Relaxed structures: Au3Zn on amorphous SiO2

The learned potential PET-MAD made the oxide and the electrode by melting and quenching. DFT then relaxed the atoms toward forces of 0.1 eV/Å.

A periodic stack of oxide and electrode (Au55O68Si34Zn18), relaxed in r2SCAN:
175
Lattice="10.5 0 0 0 10.5 0 0 0 25.2309" pbc="T T T"
Si 6.456 0.033 0.009
Si 6.317 5.319 0.299
Si 3.577 6.442 0.39
O 8.695 3.089 0.489
O 2.733 5.087 0.743
O 5.088 6.171 0.848
Si 3.794 0.733 0.933
Si 0.105 7.602 0.921
O 5.132 10.282 0.913
O 0.385 6.013 1.019
O 8.987 7.767 0.972
O 7.729 10.465 0.987
O 0.661 3.333 1.226
O 3.103 7.747 1.184
O 2.49 10.335 1.231
O 7.5 5.482 1.398
Si 1.331 4.806 1.502
Si 9.681 2.847 1.747
Si 8.142 6.834 1.99
Si 2.411 8.931 2.015
O 3.923 1.872 2.091
O 0.848 8.467 2.097
O 9.553 1.294 2.29
Si 8.067 0.586 2.437
O 7.103 1.852 2.7
O 6.968 7.7 2.673
O 9.214 3.846 2.931
O 1.476 4.83 3.11
O 9.272 6.503 3.09
O 5.413 3.712 3.396
O 3.241 9.265 3.385
Si 4.228 2.542 3.547
O 7.744 10.008 3.622
O 3.251 6.766 3.84
Si 6.532 2.635 3.99
Si 7.085 8.559 4.039
O 2.849 2.925 4.284
Si 3.92 8.188 4.405
Si 9.228 3.849 4.545
Si 1.659 4.004 4.494
O 5.269 1.679 4.556
Si 9.455 6.809 4.649
O 5.522 8.508 4.592
O 7.806 3.09 4.909
O 0.233 3.288 4.897
O 0.514 7.214 4.908
O 8.237 7.854 5.005
Si 2.097 6.752 5.077
O 9.147 5.317 5.299
O 2.051 5.188 5.542
O 2.956 8.017 5.765
Zn 5.097 1.687 7.316
Au 10.411 1.445 7.744
Zn 9.159 5.332 7.703
Au 6.564 9.092 7.733
Au 7.488 1.141 7.905
Au 6.701 3.765 7.851
Au 3.955 4.057 7.927
Au 9.248 9.387 7.944
Au 1.399 9.523 7.912
Au 2.655 1.583 7.985
Au 0.942 3.946 8.114
Au 6.756 6.438 8.065
Au 4.05 6.867 8.207
Au 1.024 6.784 8.256
Au 4.053 9.705 8.337
Au 8.97 3.419 9.362
Au 9.047 7.106 9.593
Zn 2.542 5.23 9.787
Zn 7.571 9.343 10.087
Au 9.378 0.747 10.295
Zn 0.338 9.007 10.279
Zn 4.669 1.348 10.465
Au 2.459 2.724 10.654
Au 6.463 3.336 10.683
Au 4.951 5.64 10.695
Au 2.86 7.645 10.788
Au 2.454 10.452 10.799
Au 5.127 9.323 10.998
Au 0.447 4.506 11.143
Zn 8.531 5.272 11.366
Au 7.046 7.346 11.625
Au 6.91 0.865 11.764
Au 10.458 7.12 12.072
Zn 0.662 1.284 12.189
Au 8.901 2.801 12.161
Zn 4.509 3.552 12.271
Au 8.972 9.449 12.439
Au 2.556 5.512 12.581
Zn 4.73 7.362 12.805
Zn 1.694 9.017 12.769
Au 6.665 4.949 13.137
Au 4.47 0.911 13.263
Au 2.432 2.849 13.588
Au 6.273 9.475 13.851
Au 9.308 5.456 14.443
Au 0.407 0.001 14.483
Au 8.108 1.093 14.456
Au 10.367 2.812 14.531
Au 3.525 8.882 14.592
Au 0.714 7.505 14.685
Au 5.095 3.161 14.762
Au 4.149 5.921 14.819
Au 7.065 7.065 14.8
Zn 1.418 4.971 14.9
Zn 8.825 8.924 14.982
Zn 7.61 3.624 15.144
Zn 2.809 0.905 15.216
Au 6.7 9.251 16.721
Au 6.455 1.624 16.845
Zn 9.065 2.266 16.796
Au 3.65 2.506 17.159
Au 0.91 3.411 17.188
Au 5.861 4.47 17.162
Au 4.517 7.522 17.168
Au 4.221 10.322 17.206
Au 9.282 10.316 17.192
Au 1.468 0.233 17.304
Au 8.834 4.795 17.348
Au 2.95 5.257 17.309
Au 9.406 7.556 17.28
Au 1.738 7.961 17.303
Zn 6.995 6.727 17.547
Zn 0.586 5.826 18.277
O 7.287 10.367 19.544
O 9.121 1.762 19.815
O 6.448 7.482 19.926
O 1.518 2.028 19.968
O 4.139 2.756 20.185
O 6.697 2.534 20.26
Si 7.672 1.251 20.379
O 1.082 5.888 20.426
Si 6.809 9.022 20.365
Si 10.498 2.087 20.588
O 5.562 4.974 20.646
Si 5.468 3.364 20.901
Si 2.795 2.328 20.959
O 10.334 3.605 21.222
Si 6.24 6.359 21.161
O 5.739 9.7 21.447
Si 1.056 4.612 21.557
O 2.871 7.51 21.61
O 7.942 8.827 21.569
O 0.079 0.909 21.671
Si 1.368 6.973 21.686
O 2.351 3.681 21.768
O 7.685 5.907 21.768
O 7.664 0.856 21.988
O 3.131 1.114 21.975
O 0.411 8.215 22.037
O 5.33 7.163 22.246
O 5.29 3.091 22.514
Si 7.062 9.902 22.457
O 1.105 5.731 22.751
Si 3.931 7.774 22.814
Si 0.029 0.719 23.249
O 7.677 3.147 23.303
Si 8.251 5.982 23.29
O 3.742 9.339 23.296
Si 3.025 0.311 23.376
Si 10.114 8.438 23.445
O 8.93 7.393 23.528
O 9.546 9.965 23.58
O 1.459 0.185 23.74
O 10.134 2.167 23.849
Si 6.185 2.883 23.845
O 9.346 4.853 23.771
O 6.734 9.531 23.987
O 3.538 6.808 24.051
Si 9.027 3.306 24.151
O 6.921 5.957 24.188
O 6.237 1.426 24.489
O 3.61 1.218 24.613
O 0.598 8.15 24.708
O 5.807 3.846 25.098

A periodic stack of oxide and electrode (Au55O68Si34Zn18), relaxed in r2SCAN:
175
Lattice="10.5 0 0 0 10.5 0 0 0 27.1807" pbc="T T T"
O 5.39 5.129 0.264
Si 3.65 8.26 0.361
Si 5.285 3.579 0.709
O 9.485 3.722 0.722
O 6.808 3.045 0.82
Si 0.368 4.59 0.828
Si 5.987 6.466 0.959
O 1.704 3.706 1.085
O 7.296 9.718 1.07
O 4.753 7.469 1.241
O 2.91 9.312 1.323
Si 8.265 3.007 1.539
O 8.654 1.453 1.712
O 2.581 1.392 1.819
O 4.296 3.479 2.001
Si 2.739 2.973 2.09
O 0.158 5.592 2.078
Si 8.124 0.011 2.208
O 6.857 6.03 2.253
Si 2.704 10.418 2.463
O 9.389 9.589 2.567
O 8.027 3.739 2.972
O 1.376 10.034 3.279
O 7.178 0.241 3.493
Si 7.525 5.199 3.477
O 3.926 10.479 3.525
O 2.325 3.335 3.607
Si 10.437 6.115 3.586
O 0.318 7.667 3.628
Si 0.039 9.232 3.633
O 8.876 5.927 4.023
O 4.963 7.328 4.152
O 6.343 5.046 4.592
O 1.003 5.403 4.578
O 0.126 1.722 4.704
Si 2.22 4.38 4.835
Si 5.045 5.923 5.03
Si 4.019 0.218 5.126
Si 6.883 0.162 5.078
O 3.664 5.082 5.07
O 10.03 9.67 5.115
O 5.474 0.924 5.399
Si 5.273 8.214 5.529
O 6.65 9.09 5.479
O 2.728 1.044 5.625
Si 9.771 0.665 5.66
O 8.174 0.842 5.84
Si 1.363 1.88 5.813
O 4.068 9.254 5.839
O 1.766 3.417 6.078
O 5.325 6.814 6.41
O 0.348 1.059 6.903
Zn 0.766 5.866 8.679
Zn 0.691 0.313 8.805
Au 7.812 7.914 8.826
Au 10.464 8.306 8.779
Au 3.23 5.244 8.911
Au 8.7 5.33 8.994
Au 2.618 7.865 9.042
Au 2.837 2.629 9.156
Au 5.448 3.098 9.224
Au 5.939 5.832 9.211
Au 5.245 8.575 9.204
Au 0.208 3.359 9.259
Au 8.536 10.49 9.321
Au 3.183 10.474 9.422
Zn 5.924 0.584 9.599
Au 8.113 2.697 9.612
Zn 9.009 7.238 11.033
Au 1.152 1.423 11.133
Au 10.363 9.467 11.482
Zn 1.309 4.013 11.735
Au 3.625 5.011 11.744
Au 1.08 6.682 11.678
Zn 2.604 8.744 11.72
Au 7.293 9.319 11.725
Zn 8.901 1.13 11.761
Zn 3.637 2.342 11.755
Au 6.477 4.738 11.818
Au 5.191 7.309 11.789
Au 6.387 1.95 11.932
Au 9.354 4.795 11.88
Au 4.569 10.322 12.008
Au 7.669 6.943 13.278
Au 10.392 2.552 13.387
Au 2.238 0.608 13.646
Zn 9.009 9.334 13.729
Zn 4.849 5.751 13.905
Zn 10.137 6.274 13.892
Au 0.986 8.575 13.918
Zn 4.816 1.758 14.05
Au 2.749 3.453 14.111
Au 3.965 8.297 14.186
Au 8.18 1.255 14.33
Au 6.53 3.735 14.42
Au 6.273 9.773 14.375
Au 2.27 6.13 14.737
Au 0.332 4.169 15.496
Au 8.299 5.523 15.616
Au 10.468 0.092 15.674
Au 3.955 0.154 15.85
Au 6.067 7.119 15.81
Zn 1.886 1.91 15.997
Au 8.382 8.699 16.13
Zn 8.529 3.004 16.186
Au 4.364 4.788 16.239
Au 6.083 1.923 16.426
Au 2.188 8.581 16.418
Au 0.05 6.932 16.55
Zn 6.198 9.771 16.979
Zn 2.415 6.236 17.435
Au 10.349 1.844 17.887
Au 2.056 3.752 17.917
Zn 1.58 10.488 17.893
Au 9.755 4.68 18.081
Au 3.614 1.538 18.34
Au 4.684 6.521 18.54
Zn 9.028 7.585 18.507
Au 4.018 9.198 18.497
Au 8.663 10.277 18.554
Au 7.841 2.776 18.741
Au 5.207 3.729 18.747
Au 7.315 5.646 18.976
Au 6.08 0.718 19.187
Au 6.661 8.388 19.155
O 0.101 7.57 20.058
O 1.022 2.157 20.688
O 0.594 4.927 20.889
O 1.736 9.924 20.952
Si 0.696 8.67 21.198
Si 0.048 6.39 21.284
Si 0.435 3.434 21.536
Si 1.682 0.96 21.604
O 9.386 3.15 21.798
O 9.846 9.296 21.822
O 9.092 6.257 21.975
O 3.029 1.677 22.193
O 1.073 7.368 22.16
O 6.832 2.998 22.419
O 3.902 6.992 22.432
O 6.707 7.402 22.586
O 8.484 0.776 22.651
Si 8.318 2.362 22.699
O 0.664 0.77 22.868
O 1.272 3.479 22.933
O 3.694 4.365 22.876
Si 9.797 10.411 22.984
Si 2.814 3.015 23.143
Si 8.003 6.583 23.138
Si 5.234 7.524 23.258
Si 3.63 5.826 23.597
O 7.386 5.26 23.806
O 5.039 9.027 23.803
Si 6.958 3.731 23.906
O 8.322 2.877 24.273
O 8.739 7.392 24.313
O 4.965 6.363 24.426
O 9.79 9.782 24.448
O 3.17 2.552 24.644
O 2.369 5.854 24.614
O 5.681 3.424 24.805
O 5.104 0.814 25.04
Si 9.716 8.344 25.166
Si 5.3 9.733 25.232
Si 4.617 2.312 25.316
O 0.673 7.697 25.295
O 6.821 9.45 25.694
Si 1.593 6.514 25.886
O 4.301 9.12 26.338
O 0.656 5.422 26.644
O 9.117 8.613 26.642
O 4.483 2.612 26.879
O 2.622 7.167 26.944
Si 7.544 8.766 26.967
O 6.985 7.265 27.161

A periodic stack of oxide and electrode (Au55O68Si34Zn18), relaxed in r2SCAN:
175
Lattice="10.5 0 0 0 10.5 0 0 0 28.0023" pbc="T T T"
O 4.998 2.211 0.046
O 7.932 9.088 0.741
Si 9.291 8.21 0.84
Si 6.458 9.661 1.012
O 2.909 0.985 1.062
Si 5.588 2.087 1.545
O 10.301 9.256 1.497
O 6.368 0.674 1.667
O 9.493 6.837 1.702
O 5.865 8.498 1.94
O 6.217 3.545 2.031
O 0.671 1.009 2.154
O 1.667 6.696 2.219
O 3.897 5.112 2.291
Si 2.234 1.348 2.51
O 4.309 2.364 2.611
Si 0.143 6.316 2.742
Si 10.234 10.337 2.67
Si 4.832 3.927 2.888
O 0.087 4.713 2.96
Si 3.036 6.311 3.021
O 8.771 0.422 3.14
O 1.863 2.796 3.208
O 4.046 7.525 3.359
Si 5.561 8.083 3.441
O 2.828 0.271 3.589
Si 0.533 3.461 3.898
O 0.353 9.655 3.989
O 9.663 2.63 4.163
O 6.578 7.006 4.156
O 10.312 6.991 4.169
O 5.768 9.44 4.313
O 5.029 4.233 4.435
O 2.502 5.842 4.449
Si 8.684 1.371 4.482
O 7.133 1.796 4.834
Si 3.115 0.268 5.187
O 4.244 1.462 5.321
O 1.099 3.864 5.378
Si 0.22 10.052 5.549
O 9.412 0.529 5.695
Si 5.8 1.685 5.825
Si 1.979 5.156 5.795
Si 6.944 6.847 5.758
Si 10.155 7.101 5.768
O 1.636 0.31 5.916
Si 5.489 9.442 5.923
O 3.852 9.485 5.918
Si 4.982 4.455 6.042
O 8.553 6.735 6.043
O 6.081 5.606 6.345
O 10.452 8.622 6.278
O 0.847 6.172 6.444
O 3.426 4.761 6.514
O 6.276 8.155 6.496
O 6.09 0.285 6.62
O 5.633 3.078 6.646
Au 3.106 0.756 9.034
Au 0.394 10.469 9.13
Au 8.242 0.843 9.234
Au 3.569 8.644 9.233
Au 0.846 2.643 9.346
Au 8.188 5.834 9.333
Au 6.266 8.108 9.31
Au 8.962 8.524 9.253
Au 6.289 2.726 9.492
Au 3.512 3.378 9.479
Au 0.294 5.373 9.508
Au 2.927 6.017 9.586
Zn 1.027 7.922 9.615
Zn 5.53 0.071 9.658
Au 5.543 5.462 9.676
Zn 8.904 3.364 9.875
Zn 9.677 0.369 11.44
Zn 2.501 1.508 11.405
Zn 7.207 7.002 11.453
Zn 4.726 3.962 11.697
Au 7.109 10.06 11.7
Au 1.361 9.619 11.768
Au 3.488 7.749 11.917
Au 5.203 1.438 11.988
Au 1.28 3.98 11.982
Au 7.362 4.416 11.976
Au 0.952 6.712 12.117
Au 9.293 8.343 12.28
Au 9.336 2.643 12.492
Au 5.399 5.991 13.028
Zn 4.917 9.634 12.985
Zn 0.774 1.301 13.546
Au 3.327 2.735 13.525
Au 9.534 5.331 13.526
Zn 2.861 5.5 13.48
Au 6.969 8.206 13.818
Au 8.761 0.175 13.965
Au 6.99 2.577 13.989
Au 2.64 10.07 14.048
Au 4.066 7.743 14.703
Au 0.146 7.744 14.764
Au 1.017 3.587 14.906
Au 7.697 6.056 15.415
Au 4.984 2.545 15.811
Au 9.161 2.356 15.888
Au 4.905 5.348 15.881
Au 2.027 6.045 15.933
Au 4.741 10.197 15.878
Au 0.218 10.378 15.918
Zn 7.071 0.793 15.988
Au 2.442 1.477 16.045
Zn 9.991 5.239 16.207
Au 8.455 8.88 16.169
Zn 2.161 8.664 16.255
Zn 6.03 7.879 16.363
Zn 7.086 3.85 16.453
Zn 3.002 3.829 16.872
Au 6.588 9.864 18.183
Au 7.657 7.263 18.429
Au 1.675 10.075 18.392
Au 10.175 1.518 18.484
Au 10.284 6.954 18.499
Zn 9.4 9.498 18.518
Au 7.532 1.914 18.554
Au 2.391 7.458 18.593
Au 9.955 4.232 18.658
Au 5.019 7.086 18.772
Au 4.891 1.553 18.936
Au 2.276 2.144 18.941
Au 4.695 4.344 18.903
Au 7.335 4.616 18.899
Au 2.042 4.819 19.03
Zn 4.127 9.561 18.977
O 9.256 9.46 20.651
O 1.632 8.747 21.345
O 7.2 7.944 21.479
Si 0.189 9.427 21.572
O 0.476 0.505 21.69
O 4.439 8.518 21.787
O 2.848 6.508 21.939
Si 8.346 8.983 21.976
O 5.413 6.051 22.157
Si 5.778 7.639 22.238
Si 2.875 8.106 22.166
O 1.122 2.865 22.561
O 9.801 8.648 22.739
O 3.433 4.161 22.794
Si 3.963 5.676 22.794
Si 0.631 1.397 23
O 7.578 9.961 23.035
Si 1.991 3.869 23.485
O 2.63 8.402 23.745
O 1.153 5.224 23.833
O 6.068 8.012 23.791
O 9.818 1.325 24.009
O 1.57 0.62 24.12
O 3.996 6.261 24.324
Si 6.903 9.275 24.37
O 2.273 3.148 24.895
Si 3.189 7.511 24.996
O 10.048 6.905 25.068
O 5.859 10.23 25.15
Si 0.296 0.645 25.177
Si 0.784 5.872 25.292
O 8.057 8.692 25.342
O 10.434 9.665 25.681
O 1.992 6.818 25.839
Si 9.556 8.286 25.797
O 4.026 8.48 25.968
O 0.49 1.782 26.329
Si 1.418 3.139 26.267
O 0.613 4.571 26.303
Si 4.762 9.881 26.312
O 3.667 0.569 26.537
O 9.64 7.831 27.333
O 2.538 2.939 27.408
Si 3.495 1.669 27.73
O 5.597 9.69 27.669
